Relaxed structures from a DFT study of interstitial Y in Al3Y (P63/mmc)

They can include metastable forms and reference structures, such as a clean host or a free molecule. Learned potentials proposed many of the starting structures, and made any amorphous part.

A periodic cell (Al72Y25), relaxed in r2SCAN:
97
Lattice="6.2992 -10.9106 0 -6.2992 -10.9106 0 0 0 -13.7064" pbc="T T T"
Y -0.022 -18.175 -12.565
Al 1.78 -15.609 -12.565
Al -1.784 -15.547 -12.565
Y 3.147 -12.757 -12.565
Y -3.152 -12.673 -12.565
Al 0.037 -12.469 -12.565
Al -4.966 -10.086 -12.565
Al -1.324 -10.111 -12.565
Al 1.431 -10.113 -12.565
Al 4.884 -10.088 -12.565
Y 0.006 -7.277 -12.565
Al -3.17 -7.059 -12.565
Al 3.155 -7.024 -12.565
Al -1.802 -4.678 -12.565
Al 1.774 -4.623 -12.565
Al -0.044 -1.553 -12.565
Al -0.026 -20.211 -10.273
Al 1.746 -17.197 -10.274
Al -1.758 -17.11 -10.305
Al 3.13 -14.814 -10.282
Al -3.157 -14.744 -10.325
Y 0.02 -14.555 -10.341
Al -4.98 -11.667 -10.321
Al -1.329 -11.696 -10.303
Al 1.415 -11.723 -10.265
Al 4.875 -11.683 -10.276
Al 0.042 -9.355 -10.325
Y -3.132 -9.12 -10.318
Y 3.16 -9.03 -10.267
Al -1.814 -6.261 -10.307
Al 1.793 -6.191 -10.335
Y -0.032 -3.625 -10.319
Y 0.034 -7.221 -8.18
Al -1.787 -15.44 -8.057
Y -3.205 -12.692 -8.135
Al -0.09 -12.626 -8.052
Al 3.131 -6.849 -8.074
Y -0.052 -18.167 -7.959
Al 1.774 -15.633 -8.019
Y 3.153 -12.864 -7.969
Al -1.356 -10.157 -8.024
Al 1.476 -10.21 -8.008
Al -4.916 -10.115 -8.031
Al 4.906 -10.123 -7.966
Al -3.138 -7.09 -8.021
Al -1.77 -4.71 -8.01
Al 1.747 -4.56 -8.023
Al 0.009 -1.587 -8.037
Al 0.11 -20.261 -5.712
Al 1.831 -17.242 -5.712
Al -1.843 -16.879 -5.712
Al 3.163 -14.924 -5.712
Y -0.014 -14.707 -5.712
Al -3.207 -14.581 -5.712
Al 0.828 -12.097 -5.711
Al 5.183 -11.755 -5.712
Al -4.776 -11.745 -5.712
Al -1.658 -11.721 -5.712
Al 2.84 -10.994 -5.71
Y -3.197 -9.115 -5.712
Y 0.168 -9.065 -5.711
Y 3.518 -8.525 -5.713
Al -1.694 -6.338 -5.712
Al 1.701 -6.127 -5.712
Y -0.028 -3.617 -5.712
Y -0.052 -18.168 -3.465
Y 3.153 -12.865 -3.454
Al 4.905 -10.123 -3.458
Al 1.774 -15.634 -3.404
Al -1.787 -15.44 -3.366
Al -0.091 -12.627 -3.371
Al -1.356 -10.158 -3.399
Al 1.476 -10.211 -3.415
Al -4.916 -10.115 -3.392
Al -3.138 -7.09 -3.402
Al 3.131 -6.85 -3.35
Al -1.77 -4.711 -3.413
Al 1.747 -4.56 -3.4
Al 0.009 -1.587 -3.387
Y -3.205 -12.692 -3.289
Y 0.034 -7.22 -3.243
Al -0.027 -20.21 -1.151
Al 1.415 -11.724 -1.158
Y 3.16 -9.03 -1.156
Al 1.746 -17.197 -1.149
Al -1.758 -17.111 -1.119
Al 3.13 -14.814 -1.141
Al -3.156 -14.745 -1.098
Y 0.02 -14.556 -1.082
Al -4.98 -11.667 -1.103
Al -1.329 -11.697 -1.12
Al 4.875 -11.683 -1.148
Al 0.042 -9.355 -1.098
Y -3.133 -9.12 -1.106
Al -1.815 -6.261 -1.116
Al 1.793 -6.191 -1.089
Y -0.032 -3.624 -1.104

A periodic cell (Al72Y25), relaxed in r2SCAN:
97
Lattice="6.2992 -10.9106 0 -6.2992 -10.9106 0 0 0 -13.7064" pbc="T T T"
Y -4.619 -9.92 -12.654
Y 0 -7.254 -12.578
Al -1.816 -15.575 -12.52
Al 1.783 -15.553 -12.515
Al 0.003 -12.47 -12.515
Al -1.389 -10.1 -12.534
Al 1.36 -10.107 -12.515
Al 4.979 -10.041 -12.454
Al -3.16 -7.033 -12.534
Al 3.131 -7.035 -12.524
Al 1.755 -4.651 -12.524
Al -1.792 -4.648 -12.515
Al 0.075 -1.547 -12.455
Y -0.058 -17.985 -12.376
Y -3.024 -12.848 -12.377
Y 3.114 -12.729 -12.306
Y 3.142 -9.085 -10.252
Y -0.015 -3.616 -10.252
Al 0.044 -20.173 -10.198
Al -1.846 -17.149 -10.189
Al 1.821 -17.139 -10.202
Al -3.194 -14.815 -10.189
Al 3.168 -14.798 -10.195
Y -0.019 -14.538 -10.235
Al -4.867 -11.666 -10.198
Al -1.352 -11.644 -10.202
Al 1.349 -11.648 -10.195
Al 4.986 -11.648 -10.205
Al 0.01 -9.273 -10.247
Al 1.726 -6.256 -10.243
Al -1.744 -6.235 -10.247
Y -3.064 -9.022 -10.099
Al -1.809 -15.571 -7.962
Al 1.785 -15.539 -7.973
Y 3.178 -12.692 -7.958
Al 0.016 -12.475 -7.973
Al 1.395 -10.059 -7.965
Al 4.952 -10.075 -7.969
Y -0.016 -7.263 -7.964
Al 3.107 -7.054 -7.955
Al 1.725 -4.662 -7.955
Al -1.732 -4.642 -7.965
Al 0.033 -1.554 -7.969
Y 0 -18.142 -7.938
Y -3.13 -12.72 -7.938
Al -4.896 -10.08 -7.926
Al -1.35 -10.081 -7.936
Al -3.124 -7.008 -7.936
Al 3.176 -14.811 -5.758
Al 1.342 -11.634 -5.758
Al 0.024 -20.224 -5.689
Al -1.842 -17.143 -5.715
Al 1.825 -17.117 -5.729
Al -3.187 -14.814 -5.715
Y -0.012 -14.534 -5.722
Al -4.921 -11.658 -5.688
Al -1.331 -11.652 -5.728
Al 4.994 -11.644 -5.711
Al 0.027 -9.264 -5.689
Y 3.185 -9.087 -5.663
Al 1.725 -6.257 -5.675
Al -1.728 -6.224 -5.69
Y 0.004 -3.578 -5.663
Y -3.134 -9.063 -5.642
Y 3.077 -12.751 -3.722
Y 0.004 -18.058 -3.589
Y -3.057 -12.758 -3.589
Al -1.291 -10.151 -3.45
Al -3.155 -6.923 -3.45
Al -1.789 -15.56 -3.415
Al 1.758 -15.509 -3.433
Al 0.028 -12.514 -3.433
Al 1.405 -10.127 -3.424
Y -0.02 -7.265 -3.366
Al 3.14 -7.026 -3.404
Al -1.786 -4.6 -3.424
Al 1.767 -4.648 -3.404
Al -4.958 -10.115 -3.327
Al 4.951 -10.109 -3.345
Al 0.002 -1.537 -3.345
Y -2.983 -8.975 -1.341
Al 0.076 -19.491 -1.163
Al 4.011 -12.212 -1.218
Al -4.262 -11.979 -1.163
Al -1.743 -17.164 -1.135
Al 1.73 -17.132 -1.135
Al -3.155 -14.718 -1.135
Al 3.094 -14.708 -1.13
Y -0.033 -14.546 -1.101
Al 1.391 -11.757 -1.13
Al -1.391 -11.726 -1.135
Al 0.055 -9.368 -1.125
Y 3.171 -9.118 -1.097
Al 1.8 -6.214 -1.121
Al -1.804 -6.149 -1.125
Y -0.029 -3.575 -1.097
Al 6.059 -11.028 -0.944

A periodic cell (Al72Y25), relaxed in r2SCAN:
97
Lattice="6.2992 -10.9106 0 -6.2992 -10.9106 0 0 0 -13.7064" pbc="T T T"
Y 0.016 -18.19 -12.577
Al -1.761 -15.559 -12.573
Al 1.774 -15.556 -12.575
Y 3.144 -12.718 -12.583
Al -0.044 -12.505 -12.591
Al -4.939 -10.145 -12.569
Al -1.422 -10.149 -12.604
Al 1.344 -10.137 -12.639
Al 4.936 -10.135 -12.576
Y 0.004 -7.24 -12.579
Al -3.167 -7 -12.576
Al 3.184 -7.019 -12.586
Al -1.797 -4.632 -12.552
Al 1.805 -4.633 -12.553
Y -3.156 -12.728 -12.519
Al 0.003 -1.607 -12.546
Al -0.11 -9.308 -10.5
Al 1.354 -11.806 -10.429
Y -3.23 -9.064 -10.374
Y 3.108 -9.111 -10.425
Al -0.029 -20.216 -10.276
Al -1.721 -17.177 -10.291
Al 1.747 -17.142 -10.276
Al -3.119 -14.806 -10.279
Al 3.121 -14.754 -10.278
Y -0.012 -14.585 -10.348
Al -4.964 -11.69 -10.278
Al 4.911 -11.698 -10.293
Al -1.839 -6.22 -10.316
Al 1.848 -6.229 -10.342
Y 0.008 -3.652 -10.272
Al -1.382 -11.706 -10.213
Al 0.66 -10.491 -8.384
Y 0.009 -7.237 -8.262
Al 1.755 -15.55 -7.995
Al -1.714 -15.541 -7.984
Y -3.23 -12.798 -8.012
Al -0.152 -12.825 -7.953
Y 3.103 -12.682 -8.009
Al -4.888 -10.109 -7.996
Al -1.785 -10.079 -7.99
Al 4.998 -10.118 -7.954
Al -3.142 -7.054 -8.004
Al 3.214 -6.935 -7.993
Al -1.794 -4.652 -8.001
Al 1.788 -4.678 -7.987
Al -0.028 -1.58 -7.985
Y 0.036 -18.179 -7.936
Al 2.573 -9.356 -7.663
Y 0.11 -8.968 -5.822
Al 1.834 -17.149 -5.686
Al -3.159 -14.777 -5.687
Al 3.185 -14.772 -5.708
Al -4.894 -11.742 -5.684
Al -1.372 -11.657 -5.749
Al 1.367 -11.665 -5.722
Al 4.951 -11.727 -5.655
Al -1.706 -6.276 -5.714
Al 1.774 -6.263 -5.663
Y 0.012 -3.63 -5.725
Al 0.071 -20.284 -5.648
Al -1.77 -17.114 -5.649
Y 0.018 -14.584 -5.63
Y -3.255 -9.076 -5.632
Y 3.442 -9.028 -5.18
Y 0.018 -18.198 -3.394
Al 1.813 -15.562 -3.399
Al -1.766 -15.502 -3.379
Y -3.123 -12.736 -3.41
Y 3.166 -12.728 -3.413
Al -0.016 -12.48 -3.444
Al -4.854 -10.183 -3.359
Al -1.393 -10.101 -3.408
Al -3.116 -7.013 -3.394
Al -1.746 -4.638 -3.416
Al 1.763 -4.588 -3.393
Al 0.064 -1.674 -3.385
Al 5.096 -10.249 -3.272
Al 1.318 -10.138 -3.348
Al 3.156 -6.872 -3.298
Y 0.029 -7.19 -3.236
Al -1.387 -11.707 -1.153
Al 1.353 -11.716 -1.154
Al 0.041 -20.257 -1.099
Al -1.731 -17.114 -1.106
Al 1.771 -17.136 -1.137
Al 3.153 -14.758 -1.14
Al -3.132 -14.722 -1.115
Y 0.016 -14.528 -1.134
Al -4.882 -11.753 -1.112
Al 4.955 -11.759 -1.097
Al -0.026 -9.331 -1.106
Y -3.155 -9.072 -1.11
Y 3.177 -9.086 -1.149
Al -1.804 -6.212 -1.113
Al 1.817 -6.19 -1.081
Y 0.007 -3.66 -1.086
